Relaxed structures from a DFT study of the aqueous cleavage of the Si-N bond of Si(NH2)3-NHSiH3 (a cluster model of silicon nitride) by OH⁻; 3 further explicit waters

They can include metastable forms and fragments. Learned potentials proposed many of the starting structures.

The products' complex (17 H, 4 N, 4 O and 2 Si atoms, charge -1, singlet), relaxed in B3LYP-D4 in a continuum of water:
27
pbc="F F F"
N -0.329 -2.566 -0.539
Si -0.779 -1.126 0.36
N -1.643 -0.206 -0.829
N -2.001 -1.345 1.604
N 2.229 0.59 -1.049
Si 1.817 2.19 -1.558
O 0.536 -0.517 1.032
O -2.412 1.322 2.503
O 1.228 -1.537 -2.69
O 0.32 1.846 2.052
H -1.097 -3.118 -0.922
H 0.308 -3.201 -0.057
H -2.119 0.64 -0.521
H -1.18 -0.027 -1.718
H -2.873 -1.787 1.31
H -1.682 -1.81 2.454
H 3.22 0.4 -0.894
H 0.356 2.234 -1.807
H 2.143 3.276 -0.589
H 2.545 2.494 -2.817
H 1.673 0.201 -0.261
H -1.482 1.63 2.415
H -2.354 0.374 2.206
H 1.629 -0.762 -2.224
H 0.667 -1.952 -1.982
H 0.429 0.905 1.663
H 0.851 1.852 2.861

An intermediate (17 H, 4 N, 4 O and 2 Si atoms, charge -1, singlet), relaxed in B3LYP-D4 in a continuum of water:
27
pbc="F F F"
N -0.708 0.858 -1.084
Si 0.358 0.559 0.256
N 0.327 2.735 0.443
N -0.314 0.58 1.888
N 2.087 0.744 0.044
Si 3.181 -0.519 -0.357
O 0.435 -1.143 0.101
O -2.921 -0.555 1.486
O -1.936 -1.965 -2.753
O -1.947 -2.362 -0.2
H -1.255 1.707 -1.186
H -1.192 0.067 -1.502
H 0.944 3.079 1.184
H 0.624 3.192 -0.424
H -0.016 -0.206 2.465
H -0.27 1.427 2.452
H 2.509 1.666 0.116
H 2.885 -1.21 -1.641
H 4.527 0.108 -0.506
H 3.319 -1.577 0.681
H -2.083 -0.062 1.671
H -0.438 -1.62 0.013
H -2.611 -1.283 0.864
H -1.002 -1.861 -2.986
H -1.934 -2.159 -1.747
H -1.96 -3.292 0.068
H -0.609 3.092 0.655

An intermediate (17 H, 4 N, 4 O and 2 Si atoms, charge -1, singlet), relaxed in B3LYP-D4 in a continuum of water:
27
pbc="F F F"
N -0.398 0.882 -1.159
Si 0.422 -0.363 -0.172
N 1.443 0.965 0.658
N -0.208 -0.844 1.428
N 1.814 -1.217 -0.864
Si 1.761 -2.469 -2.032
O -0.696 -1.556 -0.977
O -2.336 0.772 2.202
O -2.895 1.662 -0.38
O -0.125 2.676 2.083
H 0.121 1.751 -1.283
H -0.684 0.551 -2.079
H 2.115 0.586 1.329
H 2.005 1.499 -0.009
H -0.571 -1.792 1.517
H 0.402 -0.66 2.223
H 2.738 -0.848 -0.648
H 1.093 -2.116 -3.317
H 3.174 -2.812 -2.381
H 1.133 -3.737 -1.562
H -1.595 0.156 1.921
H -0.732 -2.417 -0.54
H -2.671 1.117 1.343
H -1.953 1.39 -0.647
H -2.896 2.629 -0.425
H -0.932 2.144 2.231
H 0.471 2.051 1.54

An intermediate (17 H, 4 N, 4 O and 2 Si atoms, charge -1, singlet), relaxed in B3LYP-D4 in a continuum of water:
27
pbc="F F F"
N 2.405 0.722 -0.853
Si 1.003 -0.296 -0.717
N -0.346 -0.16 -1.843
N 0.682 -1.225 0.745
N 0.068 1.364 0.307
Si 0.951 2.178 1.609
O 1.789 -1.627 -1.522
O -2.829 -0.939 -0.671
O -2.304 0.474 1.442
O -1.374 -3.113 0.302
H 3.154 0.393 -1.457
H 2.328 1.733 -0.915
H -0.18 -0.63 -2.732
H -0.714 0.769 -2.041
H 0.352 -0.762 1.588
H 1.44 -1.855 1.005
H -0.184 2.056 -0.408
H 1.954 3.094 1.022
H 0.01 2.972 2.439
H 1.606 1.165 2.464
H 1.304 -2.461 -1.463
H -1.994 -0.739 -1.167
H -2.703 -0.373 0.173
H -0.863 1.018 0.697
H -2.9 1.224 1.578
H -0.61 -2.498 0.471
H -2.046 -2.485 -0.051

An intermediate (17 H, 4 N, 4 O and 2 Si atoms, charge -1, singlet), relaxed in B3LYP-D4 in a continuum of water:
27
pbc="F F F"
N -0.682 0.438 1.916
Si 0.447 0.356 0.608
N 2.109 -0.037 0.882
N 0.906 2.288 0.865
N 0.001 -1.54 0.324
Si 0.366 -2.183 -1.298
O -0.069 0.685 -0.943
O -2.82 0.179 -1.081
O 1.094 2.68 -1.923
O -2.628 -1.763 0.709
H -1.429 -0.248 1.988
H -0.963 1.323 2.328
H 2.496 -0.963 0.73
H 2.845 0.661 0.936
H 1.25 2.64 -0.054
H 0.085 2.854 1.093
H 0.439 -2.114 1.052
H -0.756 -1.886 -2.208
H 0.499 -3.657 -1.167
H 1.641 -1.644 -1.813
H -1.074 -1.669 0.484
H 0.404 1.506 -1.418
H -1.871 0.436 -1.121
H 1.607 2.483 1.585
H 1.851 2.391 -2.451
H -2.933 -2.628 0.399
H -2.815 -0.586 -0.422

An intermediate (17 H, 4 N, 4 O and 2 Si atoms, charge -1, singlet), relaxed in B3LYP-D4 in a continuum of water:
27
pbc="F F F"
N -0.746 0.435 1.99
Si 0.35 0.442 0.632
N 2.028 0.081 0.948
N 0.794 2.395 1.083
N -0.021 -1.497 0.323
Si 0.345 -2.003 -1.342
O -0.162 0.845 -0.849
O -2.799 0.277 -1.007
O 1.555 1.814 -2.505
O -2.683 -1.763 0.717
H -1.505 -0.243 1.98
H -1.081 1.314 2.375
H 2.433 -0.812 0.682
H 2.739 0.806 0.906
H 1.483 2.771 0.425
H -0.039 2.98 0.985
H 0.45 -2.091 1.014
H -0.792 -1.696 -2.228
H 0.536 -3.479 -1.324
H 1.599 -1.394 -1.83
H -1.079 -1.655 0.486
H 0.885 1.418 -1.839
H -1.831 0.525 -0.995
H 1.164 2.552 2.026
H 2.205 1.112 -2.645
H -2.998 -2.615 0.381
H -2.83 -0.515 -0.389
